Relaxed structures from a DFT study of Ru on C's site in SiC (P63mc)

They can include metastable forms and reference structures, such as a clean host or a free molecule. Learned potentials proposed many of the starting structures, and made any amorphous part.

A periodic cell (C47RuSi48, charge +4), relaxed in r2SCAN:
96
Lattice="0 0 10.0772 9.2335 5.3309 0 0 10.6619 0" pbc="T T T"
Si 0.014 5.346 0.006
Si 3.095 5.352 0.004
Si 1.557 8.002 0.013
Si 3.097 10.668 0.006
Si 6.169 10.677 0.012
Si 4.643 13.333 0.004
C 1.673 2.745 1.823
C 0.022 5.334 1.9
C 6.176 5.345 1.91
C 3.107 5.356 1.896
C 1.543 8.008 1.901
C 4.57 8.04 1.865
C 7.703 8.016 1.944
C 0.018 10.661 1.945
C 3.09 10.681 1.9
C 6.166 10.661 1.901
C 4.651 13.343 1.896
C 7.707 13.266 1.866
Si 0.183 1.884 2.134
Si 4.614 4.442 2.542
Si 1.571 4.492 2.508
Si 0.024 7.103 2.527
Si 3.067 7.124 2.522
Si 6.022 7.16 2.465
Si 1.586 9.765 2.549
Si 4.623 9.8 2.528
Si 7.709 9.821 2.547
Si 3.135 12.444 2.507
Si 6.162 12.424 2.522
Si 7.67 14.965 2.465
Ru 8.026 6.413 3.568
C 1.53 4.448 4.406
C 4.596 4.432 4.428
C 7.651 4.425 4.41
C 0.014 7.113 4.423
C 3.093 7.114 4.418
C 6.12 7.083 4.41
C 1.567 9.761 4.433
C 4.626 9.787 4.423
C 7.697 9.807 4.431
C 3.076 12.429 4.405
C 6.166 12.453 4.418
Si 1.766 2.798 5.131
Si 0.002 5.348 5.07
Si 6.081 5.29 5.113
Si 3.097 5.356 5.066
Si 1.553 7.979 5.071
Si 4.593 8.036 5.078
Si 7.574 8.117 5.138
Si 0.042 10.499 5.14
Si 3.092 10.657 5.07
Si 6.147 10.685 5.071
Si 4.645 13.334 5.066
Si 7.716 13.29 5.079
C 1.535 2.664 6.936
C 0.012 5.34 6.94
C 3.088 5.345 6.937
C 1.549 7.997 6.945
C 4.626 8.007 6.945
C 3.089 10.669 6.94
C 6.16 10.672 6.945
C 4.633 13.331 6.936
C 7.707 13.332 6.946
C 6.16 5.334 6.957
C 7.702 8.004 6.958
C 0.009 10.665 6.959
Si 0.004 3.581 7.571
Si 3.128 3.584 7.565
Si 1.55 6.226 7.581
Si 4.622 6.236 7.582
Si 7.695 6.221 7.565
Si 0.016 8.866 7.586
Si 3.079 8.895 7.575
Si 6.147 8.909 7.585
Si 1.564 11.542 7.572
Si 7.704 11.548 7.575
Si 4.626 11.557 7.581
Si 6.171 14.214 7.582
C 3.12 3.579 9.438
C 1.553 0.902 9.464
C 0.019 3.561 9.463
C 1.554 6.227 9.469
C 4.633 6.237 9.47
C 7.705 6.227 9.459
C 0.014 8.888 9.48
C 3.081 8.901 9.457
C 6.165 8.897 9.478
C 7.71 11.547 9.457
C 4.63 11.56 9.468
C 6.177 14.223 9.47
Si 0.003 0.005 10.037
Si 1.598 2.7 9.999
Si 7.7 7.999 10.038
Si 6.166 5.339 10.064
Si 4.607 8.017 10.062
Si 7.706 13.311 10.062

A periodic cell (C47RuSi48, charge -1, atomic moments summing to 0.4 μB), relaxed in r2SCAN:
96
Lattice="0 0 10.0772 9.2335 5.3309 0 0 10.6619 0" pbc="T T T"
Si 4.623 2.669 0.014
Si 0.001 5.33 0.012
Si 3.085 5.333 0.014
Si 6.156 5.33 0.011
Si 1.537 7.989 0.013
Si 4.611 8.001 0.013
Si 3.079 10.662 0.011
Si 6.149 10.663 0.013
Si 7.697 13.319 0.013
Si 9.23 7.105 1.791
C 7.617 8.039 1.849
C 9.232 15.903 1.85
C 1.615 2.709 1.857
C 0 5.323 1.903
C 3.088 5.339 1.897
C 6.162 5.334 1.903
C 1.541 7.985 1.896
C 4.605 8 1.897
C 3.072 10.665 1.903
C 6.147 10.668 1.896
C 4.629 13.33 1.897
C 7.693 13.314 1.897
Si 4.62 4.443 2.533
Si 1.551 4.45 2.543
Si 3.076 7.109 2.533
Si 6.141 7.113 2.541
Si 1.538 9.758 2.541
Si 4.612 9.774 2.533
Si 7.681 9.779 2.541
Si 3.091 12.444 2.543
Si 6.156 12.436 2.533
Si 9.232 12.433 2.533
Si 7.692 15.088 2.542
Ru 0.015 1.784 4.025
C 4.623 4.445 4.425
C 1.576 4.494 4.432
C 0.001 7.102 4.425
C 3.079 7.112 4.423
C 6.096 7.114 4.43
C 1.562 9.722 4.428
C 4.612 9.776 4.425
C 7.662 9.818 4.428
C 3.141 12.444 4.431
C 6.159 12.436 4.423
C 7.67 15.049 4.43
Si 0.002 5.323 5.039
Si 6.164 5.335 5.04
Si 3.1 5.351 5.048
Si 1.545 7.971 5.047
Si 4.59 8.005 5.046
Si 3.072 10.666 5.039
Si 6.137 10.679 5.046
Si 4.646 13.335 5.048
Si 7.69 13.299 5.046
Si 1.628 2.716 5.108
Si 7.619 8.036 5.102
Si 9.23 15.905 5.103
C 0.001 5.33 6.928
C 3.09 5.337 6.937
C 6.155 5.33 6.928
C 1.539 7.984 6.935
C 4.607 8.002 6.935
C 3.079 10.661 6.928
C 6.146 10.667 6.935
C 4.629 13.332 6.937
C 7.695 13.314 6.936
C 1.571 2.683 6.983
C 7.667 8.012 6.981
C 0.001 10.629 6.981
Si 0.002 3.558 7.553
Si 3.106 3.568 7.578
Si 1.543 6.212 7.566
Si 4.623 6.226 7.566
Si 7.692 6.217 7.552
Si 0.002 8.857 7.575
Si 3.071 8.886 7.566
Si 6.133 8.898 7.575
Si 1.545 11.548 7.553
Si 7.693 11.542 7.566
Si 4.613 11.556 7.566
Si 6.166 14.216 7.566
C 0.002 3.574 9.441
C 7.678 6.209 9.438
C 1.558 11.54 9.441
C 3.105 3.569 9.455
C 1.545 6.214 9.464
C 4.621 6.226 9.464
C 0.001 8.854 9.451
C 3.072 8.884 9.464
C 6.131 8.9 9.45
C 7.692 11.544 9.464
C 4.616 11.556 9.464
C 6.165 14.215 9.464
Si 1.554 2.673 10.039
Si 7.679 8.004 10.034
Si 0 10.643 10.034

A periodic cell (C47RuSi48, charge +1, atomic moments summing to 0.9 μB), relaxed in r2SCAN:
96
Lattice="0 0 10.0772 9.2335 5.3309 0 0 10.6619 0" pbc="T T T"
Si 0.003 5.337 0.004
Si 1.549 7.984 0.016
Si 4.608 8 0.012
Si 3.084 10.661 0.004
Si 6.15 10.676 0.016
Si 7.693 13.318 0.012
C 1.649 2.729 1.787
C 0.005 5.34 1.89
C 3.094 5.342 1.88
C 6.161 5.334 1.889
C 1.555 7.991 1.898
C 4.624 8.007 1.896
C 7.704 8.035 1.861
C 0.038 10.65 1.86
C 3.088 10.662 1.89
C 6.159 10.679 1.899
C 4.634 13.336 1.88
C 7.707 13.328 1.896
Si 0.138 1.856 2.165
Si 4.619 4.444 2.514
Si 1.552 4.469 2.503
Si 0.012 7.113 2.525
Si 3.092 7.106 2.523
Si 6.16 7.114 2.5
Si 1.565 9.76 2.526
Si 4.627 9.782 2.525
Si 7.696 9.803 2.526
Si 3.108 12.437 2.503
Si 6.16 12.452 2.523
Si 7.702 15.105 2.5
Ru 8.518 6.697 4.059
C 3.037 1.761 4.392
C 1.505 4.416 4.392
C 4.606 4.436 4.407
C 7.696 4.449 4.417
C 0.003 7.114 4.419
C 3.092 7.074 4.415
C 6.162 7.105 4.417
C 1.6 9.694 4.429
C 4.624 9.774 4.419
C 7.657 9.867 4.43
C 6.132 12.467 4.415
Si 1.391 2.581 4.964
Si 4.577 2.67 5.033
Si 0.002 5.346 5.043
Si 3.063 5.296 5.033
Si 3.091 10.656 5.042
Si 6.127 5.314 5.064
Si 1.567 7.94 5.053
Si 4.603 7.998 5.051
Si 6.121 10.715 5.053
Si 7.689 13.314 5.051
Si 7.535 8.223 5.23
Si 0.116 10.412 5.228
C 1.494 2.639 6.9
C 4.606 2.661 6.914
C 3.068 5.324 6.914
C 6.152 5.329 6.933
C 1.537 7.978 6.939
C 4.606 7.995 6.934
C 3.076 10.657 6.929
C 6.139 10.669 6.939
C 9.229 10.662 6.929
C 7.689 13.319 6.934
C 7.653 8.034 7.035
C 0.012 10.606 7.034
Si 3.066 3.547 7.513
Si -0.001 3.565 7.573
Si 1.539 6.206 7.565
Si 4.607 6.216 7.56
Si 7.687 6.215 7.567
Si 0 8.83 7.611
Si 3.068 8.88 7.567
Si 6.108 8.911 7.612
Si 1.549 11.543 7.573
Si 7.686 11.543 7.567
Si 4.606 11.557 7.565
Si 6.147 14.208 7.56
C 3.103 3.568 9.403
C 1.552 0.895 9.455
C 0.013 3.562 9.455
C 1.544 6.215 9.457
C 4.621 6.226 9.454
C 7.698 6.221 9.457
C 0.005 8.855 9.481
C 3.075 8.886 9.46
C 6.132 8.904 9.481
C 7.694 11.546 9.46
C 4.616 11.556 9.457
C 6.164 14.216 9.454
Si 1.588 2.693 10.003
Si 7.684 8.012 10.039
Si 0.009 10.644 10.039
Si 4.622 2.67 10.066
Si 3.085 5.333 10.066
Si 6.155 5.331 10.075

A periodic cell (C47RuSi48, charge +3, atomic moments summing to 0.8 μB), relaxed in r2SCAN:
96
Lattice="0 0 10.0772 9.2335 5.3309 0 0 10.6619 0" pbc="T T T"
Si -0.001 5.339 0.004
Si 1.548 7.99 0.013
Si 3.085 10.657 0.004
Si 6.155 10.672 0.013
C 1.675 2.744 1.8
C 0.001 5.333 1.894
C 3.087 5.347 1.884
C 6.126 5.314 1.863
C 1.541 7.997 1.899
C 4.592 8.017 1.877
C 7.704 8.005 1.941
C 0.012 10.666 1.941
C 3.08 10.662 1.894
C 6.157 10.663 1.899
C 4.635 13.326 1.884
C 7.7 13.296 1.877
Si 0.185 1.884 2.114
Si 4.596 4.43 2.514
Si 1.553 4.487 2.502
Si 0.01 7.107 2.525
Si 3.073 7.112 2.52
Si 6.067 7.097 2.467
Si 1.572 9.754 2.546
Si 4.621 9.783 2.525
Si 7.694 9.811 2.546
Si 3.124 12.429 2.502
Si 6.156 12.433 2.52
Si 7.64 15.033 2.467
Ru 8.175 6.498 3.731
C 1.509 4.431 4.394
C 4.586 4.425 4.409
C 7.654 4.454 4.404
C 0.008 7.116 4.42
C 3.095 7.093 4.416
C 6.145 7.067 4.404
C 1.578 9.728 4.435
C 4.627 9.777 4.42
C 7.675 9.83 4.435
C 3.053 12.418 4.394
C 6.151 12.461 4.416
Si 1.575 2.686 5.043
Si 4.603 2.664 5.046
Si 3.071 5.321 5.046
Si 6.078 5.286 5.096
Si 1.558 7.961 5.066
Si 4.601 8.018 5.068
Si 3.091 10.65 5.059
Si 6.135 10.696 5.066
Si 9.23 10.679 5.059
Si 7.705 13.302 5.068
Si 7.584 8.157 5.177
Si 0.083 10.485 5.177
C 1.51 2.648 6.915
C 3.069 5.33 6.919
C 6.145 5.325 6.947
C 1.54 7.985 6.944
C 4.617 7.997 6.939
C 3.078 10.659 6.936
C 6.146 10.668 6.944
C 9.231 10.663 6.936
C 4.612 13.32 6.919
C 7.696 13.327 6.939
C 7.678 8.009 6.988
C 0.003 10.641 6.988
Si 3.092 3.562 7.532
Si 1.538 6.213 7.573
Si 4.602 6.221 7.567
Si 7.682 6.212 7.565
Si 0.005 8.852 7.595
Si 3.071 8.884 7.571
Si 6.13 8.905 7.595
Si 9.231 8.901 7.572
Si 1.552 11.539 7.572
Si 7.691 11.544 7.571
Si 4.611 11.552 7.573
Si 6.15 14.201 7.568
C 3.108 3.571 9.414
C 1.544 0.895 9.463
C 0.009 3.554 9.463
C 1.538 6.218 9.462
C 4.613 6.228 9.452
C 7.686 6.214 9.461
C 0.004 8.876 9.485
C 3.074 8.888 9.457
C 6.15 8.892 9.485
C 4.616 11.55 9.461
C 7.696 11.544 9.457
C 6.162 14.208 9.452
Si 1.593 2.697 9.992
Si 9.226 5.328 10.041
Si 7.689 7.991 10.04
Si 3.08 5.341 10.068
Si 6.134 5.318 10.055
Si 4.601 8.001 10.071
Si 4.626 13.324 10.069
Si 7.691 13.311 10.071

A periodic cell (C47RuSi48, charge +1, atomic moments summing to 0.9 μB), relaxed in r2SCAN:
96
Lattice="0 0 10.0772 9.2335 5.3309 0 0 10.6619 0" pbc="T T T"
Si 1.545 2.701 0.036
Si 4.62 2.681 0.031
Si 3.081 5.347 0.034
Si 6.145 5.338 0.037
Si 0.007 5.351 0.032
Si 1.57 8.005 0.042
Si 4.625 8.014 0.032
Si 7.7 8.032 0.035
Si 3.098 10.669 0.036
Si 6.165 10.681 0.031
Si 7.688 13.347 0.033
Ru 9.225 15.83 1.352
C 1.557 2.689 1.916
C 4.626 2.678 1.915
C 0.005 5.345 1.914
C 3.072 5.333 1.913
C 6.081 5.359 1.924
C 1.579 7.953 1.927
C 4.622 8.014 1.914
C 7.678 8.032 1.917
C 3.144 10.68 1.92
C 6.174 10.676 1.912
C 7.707 13.333 1.924
Si 3.089 1.788 2.544
Si 4.581 4.446 2.548
Si 1.538 4.463 2.541
Si 3.105 7.091 2.549
Si 6.148 7.133 2.545
Si 4.655 9.785 2.544
Si 7.703 9.8 2.541
Si 6.15 12.443 2.548
Si 7.549 4.446 2.622
Si 0.018 7.115 2.552
Si 9.227 7.129 2.557
Si 1.661 9.735 2.58
C 3.083 1.79 4.439
C 1.539 4.463 4.434
C 4.607 4.451 4.439
C 0.004 7.126 4.445
C 3.094 7.114 4.44
C 6.159 7.123 4.44
C 4.633 9.783 4.436
C 7.701 9.798 4.433
C 6.155 12.451 4.438
C 0.003 1.795 4.472
C 7.675 4.456 4.495
C 1.56 9.779 4.478
Si 0.009 0.017 5.047
Si 1.551 2.694 5.045
Si 7.691 8.028 5.045
Si 4.619 2.679 5.064
Si 0.005 5.347 5.062
Si 3.078 5.343 5.065
Si 6.127 5.351 5.064
Si 1.558 7.993 5.055
Si 4.624 8.011 5.065
Si 3.107 10.677 5.053
Si 6.164 10.676 5.062
Si 7.69 13.327 5.061
C 1.554 2.711 6.931
C 6.124 5.344 6.939
C 1.563 7.994 6.94
C 7.69 8.042 6.93
C 3.116 10.673 6.934
C 7.685 13.327 6.946
C 4.624 2.683 6.954
C 0.005 5.347 6.953
C 3.08 5.349 6.953
C 4.621 8.016 6.955
C 6.163 10.682 6.951
C 0.004 0.021 7.076
Si 1.661 0.972 7.518
Si 7.582 6.304 7.519
Si 0.011 8.787 7.533
Si 0.006 3.577 7.581
Si 3.096 3.585 7.588
Si 6.155 3.57 7.586
Si 1.547 6.22 7.591
Si 4.6 6.245 7.594
Si 3.091 8.9 7.586
Si 6.15 8.918 7.588
Si 4.643 11.573 7.59
Si 7.699 11.552 7.592
Si 0.002 0.055 9.146
C 1.597 0.94 9.427
C 7.643 6.27 9.423
C 0.018 8.87 9.448
C 0.008 3.569 9.476
C 3.088 3.575 9.478
C 6.164 3.574 9.478
C 1.547 6.235 9.479
C 4.617 6.239 9.483
C 3.086 8.905 9.479
C 6.161 8.909 9.478
C 4.629 11.569 9.479
C 7.704 11.571 9.482

A periodic cell (C47RuSi48), relaxed in r2SCAN:
96
Lattice="0 0 10.0772 9.2335 5.3309 0 0 10.6619 0" pbc="T T T"
Si 1.536 2.677 0.017
Si 4.612 2.663 0.014
Si -0.001 5.334 0.015
Si 3.076 5.332 0.012
Si 6.145 5.322 0.016
Si 1.549 7.993 0.015
Si 4.619 7.994 0.015
Si 7.696 8.007 0.015
Si 3.086 10.653 0.017
Si 6.155 10.659 0.012
Si 7.681 13.322 0.017
Ru 0.003 0.002 1.608
C 1.574 2.724 1.901
C 4.61 2.661 1.899
C 0 5.338 1.9
C 3.073 5.334 1.892
C 6.088 5.331 1.899
C 1.568 7.94 1.898
C 4.623 7.992 1.899
C 7.66 8.05 1.897
C 3.145 10.663 1.901
C 6.154 10.655 1.892
C 7.661 13.267 1.9
Si 3.072 1.774 2.532
Si 4.58 4.431 2.526
Si 1.547 4.478 2.526
Si 3.102 7.082 2.526
Si 6.157 7.103 2.53
Si 4.652 9.762 2.526
Si 7.684 9.807 2.526
Si 6.127 12.412 2.526
Si 9.23 12.442 2.53
Si 0.002 1.948 2.592
Si 7.55 4.358 2.588
Si 1.688 9.689 2.593
C 3.07 1.773 4.426
C 4.601 4.434 4.419
C 1.538 4.456 4.419
C 3.089 7.099 4.419
C 6.16 7.104 4.425
C 4.628 9.765 4.419
C 7.692 9.787 4.419
C 6.141 12.429 4.419
C 9.232 12.444 4.426
C 7.657 4.421 4.466
C 9.232 7.145 4.468
C 1.57 9.754 4.468
Si 1.547 2.687 5.048
Si 4.611 2.662 5.047
Si 3.077 5.33 5.05
Si 6.13 5.326 5.047
Si 9.231 5.329 4.997
Si 1.553 7.977 5.048
Si 4.621 7.992 5.046
Si 7.685 8.018 5.048
Si 3.1 10.658 5.048
Si 9.232 10.667 5.047
Si 7.678 13.307 5.047
Si 6.155 10.661 5.05
C 1.547 2.689 6.926
C 4.616 2.664 6.936
C -0.001 5.33 6.936
C 3.077 5.331 6.937
C 6.13 5.326 6.924
C 9.232 5.33 6.947
C 1.553 7.978 6.926
C 4.616 7.996 6.936
C 7.686 8.018 6.925
C 3.103 10.656 6.926
C 6.155 10.661 6.937
C 7.678 13.307 6.925
Si 1.589 0.917 7.5
Si 7.644 6.247 7.5
Si 9.232 14.158 7.5
Si 0 3.557 7.567
Si 3.087 3.561 7.575
Si 6.152 3.552 7.566
Si 1.54 6.209 7.574
Si 4.607 6.223 7.574
Si 3.081 8.883 7.567
Si 6.148 8.89 7.574
Si 7.693 11.539 7.574
Si 4.628 11.554 7.575
C 1.599 0.923 9.396
C 7.635 6.252 9.394
C 9.232 14.147 9.395
C 0 3.555 9.462
C 3.08 3.558 9.464
C 6.155 3.553 9.461
Si 9.23 5.329 9.511
C 1.539 6.216 9.463
C 4.613 6.221 9.464
C 3.079 8.884 9.462
C 6.153 8.887 9.463
C 7.694 11.546 9.464
C 4.621 11.55 9.464

A periodic cell (C47RuSi48), relaxed in r2SCAN:
96
Lattice="0 0 10.0772 9.2335 5.3309 0 0 10.6619 0" pbc="T T T"
Si 1.54 2.693 0.048
Si 4.619 2.678 0.034
Si 0.005 5.349 0.035
Si 3.083 5.346 0.036
Si 6.153 5.334 0.047
Si 1.557 8.009 0.047
Si 4.625 8.009 0.034
Si 7.705 8.023 0.047
Si 3.092 10.666 0.047
Si 6.161 10.675 0.036
Si 7.687 13.34 0.047
Ru 0.007 0.014 1.361
C 1.577 2.732 1.928
C 4.621 2.679 1.916
C 0.005 5.347 1.917
C 3.08 5.347 1.915
C 6.1 5.347 1.926
C 1.572 7.959 1.925
C 4.624 8.01 1.916
C 7.668 8.06 1.925
C 3.143 10.678 1.927
C 6.16 10.671 1.915
C 7.671 13.287 1.927
Si 3.083 1.792 2.543
Si 4.595 4.45 2.543
Si 1.551 4.483 2.543
Si 0.003 7.12 2.543
Si 3.101 7.102 2.542
Si 6.157 7.122 2.542
Si 4.648 9.78 2.542
Si 7.692 9.813 2.543
Si 6.141 12.432 2.543
Si 0.006 1.855 2.552
Si 7.643 4.424 2.551
Si 1.599 9.757 2.552
C 3.08 1.79 4.441
C 4.61 4.45 4.438
C 1.543 4.47 4.438
C 0.004 7.125 4.441
C 3.094 7.116 4.438
C 6.162 7.12 4.441
C 4.631 9.781 4.437
C 7.699 9.801 4.439
C 6.148 12.447 4.438
C 0.005 1.808 4.471
C 7.684 4.447 4.47
C 1.558 9.779 4.471
Si 0.005 0.015 5.029
Si 1.549 2.697 5.049
Si 6.144 5.341 5.049
Si 1.557 7.998 5.049
Si 7.695 8.027 5.049
Si 3.1 10.672 5.049
Si 7.687 13.329 5.049
Si 4.618 2.678 5.063
Si 3.083 5.345 5.064
Si 0.005 5.35 5.062
Si 4.626 8.008 5.062
Si 6.16 10.676 5.064
C 1.554 2.707 6.934
C 6.132 5.34 6.934
C 1.562 7.989 6.935
C 7.69 8.037 6.934
C 3.112 10.671 6.934
C 7.681 13.319 6.935
C 4.623 2.681 6.955
C 0.005 5.344 6.955
C 3.083 5.346 6.953
C 4.621 8.012 6.954
C 6.161 10.677 6.953
C 0.005 0.014 7.077
Si 1.651 0.964 7.529
Si 7.595 6.294 7.529
Si 0.005 8.778 7.53
Si 0.006 3.573 7.587
Si 3.095 3.581 7.592
Si 6.158 3.566 7.587
Si 1.549 6.219 7.593
Si 4.607 6.239 7.593
Si 3.088 8.898 7.587
Si 6.15 8.911 7.592
Si 7.696 11.549 7.593
Si 4.639 11.569 7.592
Si 0.007 0.015 9.192
C 1.604 0.938 9.429
C 7.644 6.266 9.429
C 0.006 8.835 9.429
C 0.007 3.567 9.48
C 3.086 3.572 9.481
C 6.163 3.569 9.479
C 1.547 6.232 9.481
C 4.619 6.234 9.481
C 3.083 8.9 9.48
C 6.161 8.902 9.48
C 4.627 11.564 9.481
C 7.699 11.562 9.482

A periodic cell (C91RuSi92, charge -2), relaxed in r2SCAN:
184
Lattice="1.5389 7.9964 10.0772 10.7724 7.9964 0 -9.2335 10.6619 0" pbc="T T T"
Si -1.54 2.665 0
Si 1.535 2.662 0.006
Si -3.081 5.333 0.002
Si 0 5.329 0.003
Si 3.079 5.333 0
Si -4.62 8.002 0.002
Si 4.622 7.998 0.002
Si -6.167 10.665 0.009
Si -3.077 10.667 -0.001
Si 6.163 10.656 0.003
Si -4.619 13.329 0.004
Si -1.538 13.334 0.003
Si 1.54 13.334 -0.001
Si 4.621 13.326 0.003
Si 3.077 15.992 0.001
C 7.646 8.072 1.826
C 0.045 15.912 1.827
C -3.151 15.952 1.837
C 1.546 2.69 1.889
C -0.003 5.346 1.888
C 3.061 5.341 1.885
C -4.61 8.002 1.888
C -1.536 8.003 1.884
C 1.537 8.005 1.883
C 4.61 7.991 1.886
C -6.137 10.657 1.892
C -3.07 10.659 1.885
C 0.005 10.668 1.885
C 3.088 10.659 1.885
C 6.16 10.667 1.891
C 9.215 10.734 1.881
C -4.63 13.31 1.89
C -1.551 13.325 1.888
C 1.549 13.318 1.888
C 4.63 13.312 1.889
C 7.683 13.352 1.887
C 3.13 15.94 1.883
Ru 1.04 18.37 2.099
Si -1.552 4.472 2.513
Si 1.535 4.45 2.515
Si -3.08 7.121 2.513
Si 0.003 7.117 2.512
Si 3.079 7.115 2.51
Si 6.168 7.057 2.527
Si -4.612 9.78 2.516
Si -1.533 9.781 2.511
Si 1.544 9.781 2.509
Si 4.628 9.764 2.512
Si 7.718 9.786 2.508
Si 10.758 9.814 2.539
Si -6.171 12.427 2.521
Si -3.079 12.438 2.514
Si 3.083 12.434 2.512
Si 6.16 12.434 2.516
Si -0.004 12.454 2.51
Si -4.644 15.089 2.496
Si -1.576 15.141 2.528
Si 1.564 15.112 2.508
Si 4.636 15.084 2.515
Si 3.105 17.734 2.541
Si -0.779 17.318 2.821
C 1.544 4.455 4.41
C 0 7.114 4.404
C 3.076 7.113 4.405
C -4.605 9.776 4.413
C -1.532 9.778 4.405
C 1.544 9.777 4.402
C 4.618 9.777 4.411
C 7.704 9.779 4.415
C -6.156 12.439 4.42
C -3.078 12.435 4.412
C 0.003 12.444 4.407
C 3.081 12.441 4.409
C 6.159 12.439 4.413
C 9.228 12.455 4.407
C -4.616 15.102 4.398
C -1.539 15.08 4.437
C 1.55 15.11 4.416
C 4.628 15.095 4.413
C 7.694 15.111 4.406
C -3.101 17.782 4.434
C -0.013 17.762 4.481
C 3.132 17.751 4.461
C 1.551 20.492 4.457
Si -0.002 5.334 5.027
Si -1.54 7.999 5.025
Si 1.54 8 5.025
Si 4.606 8.003 5.044
Si -3.073 10.663 5.033
Si 0.006 10.671 5.023
Si 3.081 10.666 5.03
Si 6.161 10.661 5.033
Si 9.241 10.677 5.043
Si -4.617 13.329 5.032
Si -1.54 13.316 5.046
Si 1.543 13.333 5.032
Si 4.621 13.325 5.036
Si 7.695 13.334 5.034
Si -6.147 15.996 5.023
Si -3.077 15.994 5.036
Si 3.094 15.993 5.048
Si 6.156 15.996 5.031
Si 1.563 18.673 4.98
Si 0.009 15.969 5.079
Si -1.555 18.677 5.079
Si 4.632 18.658 5.053
Si 3.084 21.341 5.051
C 1.54 7.999 6.904
C -3.073 10.664 6.921
C 0.003 10.673 6.903
C 3.077 10.666 6.916
C 6.153 10.663 6.924
C -4.609 13.329 6.924
C -1.536 13.322 6.936
C 1.54 13.329 6.925
C 4.615 13.327 6.924
C 7.692 13.331 6.922
C 10.77 13.327 6.907
C -6.142 15.992 6.905
C -3.077 15.994 6.929
C 3.082 15.987 6.937
C 6.155 15.996 6.917
C 9.229 15.993 6.905
C -4.622 18.664 6.93
C 1.544 18.663 6.912
C 4.63 18.666 6.941
C -0.005 21.33 6.928
C 3.092 21.332 6.936
C 0.004 15.984 6.954
C -1.547 18.667 6.954
Si -0.005 8.895 7.527
Si -7.687 16.873 7.527
Si 3.076 8.89 7.556
Si -1.536 11.548 7.56
Si 7.694 11.55 7.557
Si 1.54 11.55 7.554
Si 4.615 11.551 7.558
Si -3.075 14.218 7.559
Si 0.002 14.209 7.569
Si 3.078 14.216 7.562
Si 6.153 14.221 7.552
Si 9.237 14.219 7.553
Si -4.618 16.886 7.557
Si -1.54 16.883 7.564
Si 1.546 16.891 7.556
Si 4.62 16.885 7.559
Si 7.693 16.883 7.551
Si -3.087 19.552 7.572
Si 0.01 19.552 7.556
Si 3.08 19.55 7.555
Si 6.164 19.551 7.564
Si 1.541 22.212 7.554
Si 4.626 22.217 7.56
C 3.085 8.896 9.433
C -1.541 11.556 9.45
C 1.54 11.555 9.447
C 6.149 14.223 9.437
C 9.235 14.217 9.445
C -4.615 16.885 9.45
C 7.69 16.883 9.435
C 10.757 16.909 9.385
C -1.541 22.206 9.442
C 1.539 22.207 9.438
C 3.095 24.852 9.385
C 4.615 11.553 9.451
C -3.077 14.221 9.452
C 0 14.216 9.459
C 3.076 14.217 9.454
C -1.539 16.883 9.455
C 1.541 16.887 9.452
C 4.619 16.883 9.451
C -3.082 19.548 9.46
C 0.003 19.549 9.451
C 3.083 19.548 9.452
C 6.164 19.548 9.455
C 4.627 22.208 9.45
Si 1.529 7.991 10.039
Si 7.681 13.321 10.061
Si 0.002 15.997 10.075
Si 3.08 15.997 10.074
Si 9.251 16.008 10.056
Si 1.542 18.665 10.076
Si 4.622 18.66 10.075
Si 1.562 23.996 10.057
